Relaxed structures: amorphous C38Si30N22O10 at 2.655 g/cm³

A learned potential made each cell by melting and quenching, and DFT then relaxed it at 0 K.

A cell of the glass, at a fixed density (38 C, 22 N, 10 O and 30 Si atoms), relaxed in r2SCAN+rVV10:
100
Lattice="10.3391 0 0 0 10.3391 0 0 0 10.3391" pbc="T T T"
Si 6.172 1.32 0.696
C 9.279 4.344 0.744
O 5.116 2.59 0.757
Si 2.982 5.315 0.83
C 10.247 3.192 1.091
O 4.624 8.091 1.104
Si 2.982 8.247 1.053
O 9.458 7.287 1.19
Si 6.208 7.794 1.329
O 5.131 0.36 1.539
O 2.647 6.737 1.488
N 7.604 1.653 1.607
Si 8.859 5.91 1.907
O 2.055 9.238 1.941
Si 9.301 1.933 2.119
O 10.278 0.593 2.247
C 3.064 4.101 2.188
Si 1.681 0.549 2.268
Si 4.469 2.988 2.254
Si 1.204 3.672 2.448
C 7.101 6.409 2.365
N 6.56 8.881 2.594
N 5.911 3.621 2.999
Si 5.496 10.049 2.973
Si 7.072 2.351 3.122
C 0.684 5.315 3.218
C 3.232 0.593 3.472
N 8.639 2.888 3.525
N 1.276 2.373 3.556
Si 6.218 5.236 3.557
C 9.657 5.773 3.607
Si 7.35 7.937 3.676
C 3.888 9.726 3.846
C 3.958 1.781 3.891
Si 3.291 4.9 3.898
C 1.697 5.714 4.003
N 4.675 5.877 4.012
C 6.337 0.869 4.066
N 8.78 8.785 4.279
Si 8.798 4.33 4.449
C 3.416 8.716 4.607
C 5.178 1.493 4.752
Si 9.752 7.417 4.838
Si 2.359 2.44 4.865
N 7.3 5.022 4.947
C 1.991 8.887 5.035
C 7.336 0.44 5.111
Si 4.652 7.287 5.094
N 6.431 7.592 5.084
C 1.225 7.747 5.118
C 8.574 9.97 5.112
C 1.843 6.467 5.196
N 2.874 4.006 5.411
N 9.678 3.92 5.905
C 9.544 0.015 6.087
C 5.548 1.699 6.057
Si 7.265 6.414 6.065
C 6.933 1.24 6.207
N 2.054 1.416 6.242
Si 1.206 10.187 6.164
N 8.959 6.91 6.343
Si 2.374 5.322 6.533
C 10.243 4.491 6.773
C 4.748 2.297 7.096
C 9.094 0.898 7.151
C 7.845 1.59 7.207
Si 4.718 7.053 7.356
N 6.339 6.138 7.489
N 1.66 9.387 7.617
Si 3.029 1.859 7.665
C 0.64 5.201 7.671
N 3.541 5.793 7.682
C 5.26 3.348 7.822
Si 9.732 6.92 7.898
C 6.598 3.679 8.011
N 4.519 8.585 7.955
C 7.665 2.7 8.11
C 9.919 1.013 8.298
C 6.915 5.058 8.281
N 2.626 3.392 8.383
Si 3.167 9.331 8.514
Si 3.984 4.44 8.612
N 9.956 8.384 8.909
Si 0.539 9.847 8.861
N 3.066 0.763 9.007
C 8.655 2.962 9.06
Si 1.228 4.018 9.132
C 7.961 5.26 9.14
N 8.647 6.431 9.104
C 9.739 2.079 9.181
N 6.415 0.452 9.565
C 6.814 9.665 9.835
C 8.62 4.181 9.864
O 2.612 8.551 9.864
C 0.486 2.552 10.097
O 4.233 5.063 10.127
Si 8.865 7.789 10.096
Si 1.744 1.009 10.245
O 1.654 5.098 10.251
C 7.207 8.495 10.267

A cell of the glass, at a fixed density (38 C, 22 N, 10 O and 30 Si atoms), relaxed in r2SCAN+rVV10:
100
Lattice="10.3391 0 0 0 10.3391 0 0 0 10.3391" pbc="T T T"
N 5.437 2.709 0.131
Si 2.503 5.233 0.294
N 6.439 5.646 0.32
C 2.096 8.933 0.397
Si 3.706 2.372 0.497
N 9.344 6.36 0.632
Si 6.558 3.964 0.737
Si 5.186 6.743 0.686
C 2.636 10.197 0.919
C 1.258 8.054 1.028
O 9.629 2.243 1.127
O 2.44 5.287 1.929
Si 7.623 9.25 2.182
N 3.403 2.226 2.264
Si 9.119 6.577 2.342
N 0.872 8.289 2.327
O 9.104 9.988 2.258
Si 2.546 0.714 2.523
C 6.617 3.948 2.518
C 5.074 6.899 2.481
Si 10.133 2.31 2.655
N 7.945 7.658 2.868
N 0.847 0.974 2.97
O 0.321 3.784 3.045
Si 0.16 9.736 3.056
C 3.9 7.544 3.227
Si 5.688 5.338 3.299
Si 3.033 5.906 3.342
Si 6.983 2.646 3.614
C 3.622 8.785 3.638
C 6.692 9.991 3.567
O 8.802 2.273 3.818
Si 0.522 7.276 3.78
C 6.362 0.931 3.947
Si 3.663 3.013 3.863
N 4.157 4.668 3.878
C 3.212 10.038 3.903
N 1.531 5.975 4.282
Si 0.909 4.339 4.531
Si 7.213 7.484 4.49
C 6.266 9.034 4.55
N 6.668 5.881 4.648
N 0.259 8.872 4.586
N 2.153 3.141 4.739
C 3.203 0.513 5.238
C 5.632 0.82 5.252
C 4.334 1.702 5.267
N 7.006 3.249 5.336
Si 8.843 2.871 5.494
C 5.556 9.643 5.568
Si 1.921 1.807 5.781
C 10.006 4.166 5.821
N 8.264 7.897 5.803
N 0.392 1.123 6.001
Si 6.849 4.921 6.044
Si 0.451 9.696 6.119
Si 6.678 1.825 6.44
C 4.57 9.018 6.447
C 3.39 9.887 6.413
N 8.347 1.755 6.727
C 9.686 5.077 6.946
Si 4.155 2.804 7.015
C 4.413 7.7 7.005
C 2.037 9.271 6.976
C 5.329 5.326 7.094
C 7.926 7.954 7.058
C 8.32 5.3 7.161
C 5.541 6.777 7.237
C 4.112 4.737 7.255
N 2.536 2.218 7.426
Si 9.783 1.223 7.499
C 3.149 7.092 7.529
C 2.968 5.664 7.602
C 6.828 7.098 7.619
N 9.852 9.852 7.618
C 2.788 10.33 7.647
C 0.431 5.774 7.702
N 5.651 2.159 7.768
C 1.657 5.041 7.785
C 1.985 8.06 8.06
C 7.826 6.138 8.182
Si 9.206 8.423 8.287
C 0.489 7.219 8.374
Si 1.622 3.26 8.534
N 0.022 2.397 8.737
C 2.899 10.156 9.032
Si 6.241 1.675 9.338
C 2.331 8.92 9.316
O 7.908 1.576 9.471
O 6.001 0.091 9.598
O 8.272 8.79 9.615
Si 9.088 2.618 9.958
N 2.583 3.548 10.039
Si 8.012 5.676 9.961
C 3.156 0.624 10.231
N 8.107 3.972 10.155
Si 0.621 6.65 10.246
O 5.632 8.087 10.204
O 3.833 6.123 10.287
Si 6.814 9.189 10.299

A cell of the glass, at a fixed density (38 C, 22 N, 10 O and 30 Si atoms), relaxed in r2SCAN+rVV10:
100
Lattice="10.3391 0 0 0 10.3391 0 0 0 10.3391" pbc="T T T"
C 2.045 10.031 0.006
C 7.102 0.191 0.27
Si 5.621 3.324 0.389
C 9.539 7.902 0.55
N 0.524 5.012 0.68
C 8.319 6.921 0.684
O 5.303 6.707 0.816
C 1.031 10.183 0.867
C 0.516 1.287 0.979
O 4.607 2.286 1.075
C 9.344 0.797 1.262
Si 4.72 0.672 1.37
C 6.591 0.281 1.575
C 8.142 6.024 1.669
Si 9.946 9.329 1.694
Si 7.318 3.321 2.098
O 3.589 8.028 2.147
C 8.547 1.567 2.299
Si 1 4.557 2.303
Si 4.533 6.705 2.256
N 3.332 0.488 2.444
Si 1.919 1.638 2.351
N 2.314 3.339 2.493
C 8.013 5.09 2.6
O 3.66 5.372 2.593
C 7.455 0.609 2.808
N 10.17 3.71 3.202
Si 3.356 9.251 3.211
N 0.546 6.025 3.353
N 9.706 9.15 3.42
C 6.17 2.577 3.462
Si 9.803 2.133 3.562
Si 3.541 4.013 3.552
O 5.39 6.753 3.628
N 0.914 1.155 3.656
C 6.714 1.347 3.883
Si 8.106 9.523 3.932
Si 9.51 5.075 3.973
O 7.193 8.211 3.972
N 1.909 8.78 4.026
C 5.016 2.998 4.115
O 4.709 9.263 4.126
Si 0.677 9.935 4.256
Si 1.297 7.15 4.414
Si 5.686 8.03 4.605
N 9.162 2.185 5.113
C 6.65 0.877 5.203
C 2.685 6.306 5.287
C 4.708 2.361 5.371
C 2.922 3.995 5.37
N 3.719 6.971 5.619
C 7.751 10.211 5.664
N 9.525 4.864 5.792
N 0.367 7.362 5.949
N 0.314 10.122 5.918
C 5.605 1.406 5.979
C 2.381 5.04 6.034
C 3.551 2.853 6.07
Si 9.281 0.811 6.165
Si 8.898 3.287 6.375
N 5.847 8.146 6.375
Si 0.909 8.797 6.849
Si 10.33 5.958 6.943
O 7.493 3.798 7.056
Si 4.329 7.652 7.052
Si 7.067 9.173 7.132
C 5.372 0.989 7.331
C 3.262 2.376 7.343
C 1.713 5.187 7.382
N 9.266 1.893 7.481
C 2.647 8.367 7.544
C 4.155 1.402 7.904
C 6.303 0.197 8.088
C 2.138 2.804 8.208
C 1.446 3.994 8.257
Si 2.599 6.563 8.355
N 7.959 8.318 8.409
N 0.309 9.081 8.441
N 4.322 6.586 8.461
N 9.674 6.147 8.631
Si 7.356 4.002 8.67
N 6.805 5.597 9.009
C 3.835 0.738 9.089
C 1.739 1.867 9.243
Si 9.192 1.873 9.176
Si 8.056 6.737 9.171
Si 1.869 8.703 9.18
O 6.299 2.922 9.283
Si 9.205 9.121 9.373
C 6.095 0.09 9.501
N 8.815 3.564 9.47
C 2.531 0.823 9.6
Si 0.18 3.898 9.73
Si 5.246 5.916 9.71
N 1.839 7.072 9.798
C 4.775 0.163 9.929
C 0.539 2.068 10.007
C 8.563 0.447 10.243
O 4.608 4.511 10.222
Si 0.282 6.545 10.207

A cell of the glass, at a fixed density (38 C, 22 N, 10 O and 30 Si atoms), relaxed in r2SCAN+rVV10:
100
Lattice="10.3391 0 0 0 10.3391 0 0 0 10.3391" pbc="T T T"
N 9.324 8.078 0.009
C 2.165 4.175 0.056
N 0.583 10.249 0.149
C 0.84 4.769 0.196
Si 3.737 5.14 0.411
C 3.731 1.389 0.575
Si 7.93 1.404 0.562
Si 9.172 6.59 0.917
Si 5.214 2.443 1.024
N 7.463 10.114 1.023
N 4.963 4.177 1.186
C 0.469 5.657 1.155
N 3.779 6.66 1.35
Si 2.255 7.409 1.409
Si 5.263 7.568 1.444
C 2.992 0.92 1.62
Si 1.416 0.023 1.679
N 8.737 2.011 1.951
N 2.275 8.934 2.105
N 5.062 9.173 2.189
C 1.307 6.092 2.337
Si 6.34 10.323 2.304
N 5.641 1.578 2.47
N 6.114 6.626 2.62
N 8.771 6.98 2.588
Si 5.636 4.975 2.658
Si 3.584 9.885 2.766
N 0.438 0.234 3.086
Si 9.146 0.811 3.202
Si 8.554 3.324 3.181
N 6.909 3.92 3.204
O 9.663 4.482 3.221
Si 10.071 6.079 3.267
Si 2.55 5.278 3.638
Si 7.359 7.304 3.58
N 4.271 4.864 3.681
Si 6.132 2.514 3.828
C 7.476 0.048 3.862
C 6.927 9.123 4.3
C 8.806 2.036 4.536
N 3.133 10.121 4.45
Si 1.342 0.054 4.654
C 7.323 1.368 4.691
O 10.149 6.697 4.717
O 2.488 6.496 4.803
Si 3.803 3.923 5.063
N 5.129 2.839 5.218
N 7.052 6.755 5.268
C 5.896 8.918 5.271
C 9.876 2.177 5.542
O 0.638 9.175 5.52
C 0.8 1.542 5.581
Si 4.367 10.13 5.756
C 6.177 7.669 5.885
Si 5.938 1.481 6.022
C 8.379 4.897 6.105
Si 9.806 6.055 6.145
C 7.205 5.686 6.159
Si 2.406 5.995 6.362
O 3.5 4.757 6.474
C 9.723 2.98 6.729
O 0.887 5.484 6.689
C 1.436 1.941 6.808
Si 9.986 8.96 6.786
O 8.826 10.125 6.775
O 9.392 7.452 6.927
C 8.681 3.887 7.035
C 5.871 7.237 7.172
C 3.432 0.334 7.336
C 6.347 5.909 7.257
C 2.621 1.575 7.429
O 2.67 7.206 7.392
C 0.497 2.78 7.531
N 6.678 1.611 7.576
Si 7.864 0.385 7.96
O 0.474 9.143 8.175
C 8.127 3.831 8.396
Si 6.572 2.954 8.727
C 0.744 3.412 8.727
Si 5.668 5.136 8.75
Si 5.782 8.331 8.69
N 7.194 9.369 8.721
C 3.729 10.317 8.676
C 2.832 2.171 8.76
Si 3.234 7.444 8.92
C 4.199 8.996 9.112
N 4.142 5.888 9.225
C 2.052 3.255 9.322
C 8.969 1.049 9.358
C 8.869 4.499 9.398
C 3.432 1.187 9.514
C 10.282 4.301 9.484
Si 0.474 8.566 9.674
C 10.026 0.592 9.897
C 6.897 5.979 9.958
N 1.814 7.615 10.038
C 8.152 5.495 10.23
N 6.586 2.28 10.323
C 6.439 7.401 10.304
Si 7.72 8.785 10.257

A cell of the glass, at a fixed density (38 C, 22 N, 10 O and 30 Si atoms), relaxed in r2SCAN+rVV10:
100
Lattice="10.3391 0 0 0 10.3391 0 0 0 10.3391" pbc="T T T"
N 9.148 7.67 0.024
N 8.075 4.638 0.15
C 5.933 7.269 0.309
C 0.675 9.903 0.342
Si 0.598 8.118 0.444
C 0.826 4.333 0.618
C 3.542 4.791 0.996
C 1.045 2.061 1.165
C 0.403 5.63 1.188
Si 2.291 6.257 1.21
N 8.132 0.251 1.329
C 1.538 3.383 1.377
C 5.626 6.487 1.367
C 4.934 5.159 1.469
C 0.676 10.164 1.731
C 2.882 3.61 1.824
Si 7.576 4.317 1.815
Si 8.723 9.02 1.78
C 5.725 4.124 1.925
C 0.926 1.128 2.233
C 5.147 2.856 2.237
C 0.195 8.841 2.307
C 5.814 1.668 2.5
C 3.707 2.67 2.455
Si 7.605 1.394 2.628
N 8.175 5.726 2.634
N 8.284 3.023 2.728
Si 6.858 6.863 2.723
N 7.574 8.391 2.805
Si 9.924 5.731 2.913
N 2.33 6.71 2.954
C 4.872 0.774 3.104
C 3.599 1.338 3.113
Si 0.794 7.521 3.464
C 1.247 1.355 3.755
C 2.561 0.692 3.875
C 5.21 9.921 3.867
N 10.307 4.475 4.07
Si 6.704 8.999 4.23
Si 8.856 3.559 4.318
N 6.236 7.188 4.48
Si 2.796 6.219 4.595
C 2.75 9.831 4.603
C 4.098 9.225 4.711
Si 7.764 1.086 4.959
Si 1.21 3.691 5.026
N 9.182 2.044 5.173
N 2.728 4.599 5.228
Si 0.333 1.108 5.343
N 7.726 4.6 5.256
N 8.953 7.125 5.291
N 1.302 7.244 5.275
Si 4.61 7.481 5.284
N 7.817 9.739 5.344
C 5.14 9.978 5.448
N 0.094 9.691 5.532
Si 7.442 6.333 5.588
N 6.569 2.024 5.781
Si 1.622 8.951 5.795
Si 9.06 8.802 5.956
O 3.851 2.302 6.152
Si 5.114 1.229 6.307
Si 6.799 3.64 6.33
O 5.336 4.383 6.332
Si 3.791 3.896 6.48
Si 10.155 6.679 6.495
C 0.585 3.843 6.843
C 1.139 1.433 6.991
C 5.213 7.328 7.047
C 6.576 7.002 7.126
C 0.097 5.064 7.404
N 9.446 8.024 7.516
N 1.954 8.807 7.484
C 0.82 2.666 7.641
O 7.567 3.757 7.772
O 5.301 1.12 7.921
Si 1.742 0.12 8.14
O 3.406 4.231 8.063
C 4.669 7.528 8.37
N 6.972 7.143 8.498
C 10.321 5.181 8.817
Si 8.373 8.199 8.84
Si 3.072 8.36 8.832
C 0.772 2.826 9.078
O 7.913 9.754 9.081
N 3.249 10.079 9.083
Si 4.502 0.825 9.311
Si 7.222 3.628 9.345
C 5.76 7.299 9.269
O 5.656 4.049 9.408
Si 4.055 3.848 9.542
C 0.503 4.093 9.589
C 0.802 0.469 9.675
O 7.507 2.079 9.794
O 3.837 2.25 9.794
C 0.84 1.798 10.083
Si 7.301 0.501 10.163
O 5.69 0.275 10.286
Si 9.343 5.852 10.254
N 2.171 7.497 10.257

A cell of the glass, at a fixed density (38 C, 22 N, 10 O and 30 Si atoms), relaxed in r2SCAN+rVV10:
100
Lattice="10.3391 0 0 0 10.3391 0 0 0 10.3391" pbc="T T T"
N 0.889 0.78 0.132
Si 2.57 0.944 0.233
C 3.185 2.678 0.176
C 0.27 5.198 0.335
O 5.174 9.281 0.408
Si 5.6 7.641 0.584
Si 6.163 0.182 0.72
Si 9.759 1.514 0.735
C 2.75 3.895 0.846
N 6.954 3.375 0.899
Si 5.483 4.457 0.892
N 6.309 5.977 1.128
C 7.449 8.269 1.099
C 0.407 4.176 1.233
C 7.656 9.663 1.411
C 9.778 3.241 1.728
N 2.971 0.253 1.772
C 1.679 3.855 1.804
O 4.337 7.359 1.768
O 5.638 1.134 1.911
C 7.291 6.118 2.07
C 7.846 7.404 2.194
Si 7.971 3.53 2.27
C 9.268 0.858 2.374
C 8.555 10.014 2.437
C 3.214 0.575 2.903
C 0.167 2.679 2.893
C 1.476 3.154 3.018
C 7.678 5.154 3.02
Si 6.064 1.74 3.343
Si 4.249 6.945 3.3
C 9.98 1.497 3.387
O 7.536 2.401 3.363
C 8.463 7.825 3.379
O 5.113 3.061 3.505
C 8.929 9.164 3.54
Si 0.949 6.373 3.796
O 5.114 5.692 3.867
O 2.752 6.423 3.925
C 3.435 1.059 4.106
C 8.049 5.657 4.303
O 4.492 8.197 4.29
Si 2.523 2.679 4.449
O 6.14 0.621 4.499
C 8.487 6.962 4.483
Si 5.014 4.234 4.604
C 9.614 9.58 4.694
Si 10.123 0.974 5.117
N 3.383 4.091 5.183
N 1.068 5.867 5.494
Si 2.792 5.682 5.583
O 6.213 4.032 5.679
C 1.669 1.675 5.839
C 9.817 8.671 5.795
Si 3.34 0.64 5.863
Si 7.493 5.025 5.941
C 8.964 7.439 5.855
Si 4.473 8.22 5.928
Si 6.228 0.294 6.08
N 6.048 8.897 6.31
N 3.273 9.356 6.45
N 9.027 4.479 6.549
Si 10.008 5.951 6.546
C 8.932 1.589 6.559
N 3.863 6.669 6.577
N 4.827 1.14 6.832
C 0.181 9.135 6.824
C 7.775 0.927 6.912
C 1.342 2.458 6.946
Si 7.408 7.963 6.893
N 6.853 6.321 6.965
Si 9.506 3.122 7.543
C 0.784 9.747 7.807
C 0.943 3.188 7.867
Si 2.597 9.413 8.045
N 0.071 6.154 8.165
Si 3.829 6.728 8.417
N 7.799 8.879 8.419
Si 4.639 1.302 8.58
Si 6.553 5.988 8.622
Si 7.658 0.291 8.652
N 2.537 7.848 8.727
C 5.985 4.29 8.81
N 3.304 0.273 9.091
N 8.768 3.586 9.06
N 5.353 7.141 9.184
Si 1.011 7.194 9.211
C 4.631 4.155 9.312
C 3.575 5.15 9.264
Si 9.382 5.256 9.328
N 6.255 1.025 9.445
N 8.057 6.318 9.437
C 4.087 2.823 9.483
Si 0.018 10.031 9.452
Si 7.177 3.23 9.574
N 8.953 0.687 9.694
Si 8.438 7.954 9.793
N 10.16 8.341 9.902
C 2.632 5.034 10.284
C 1.454 5.816 10.283
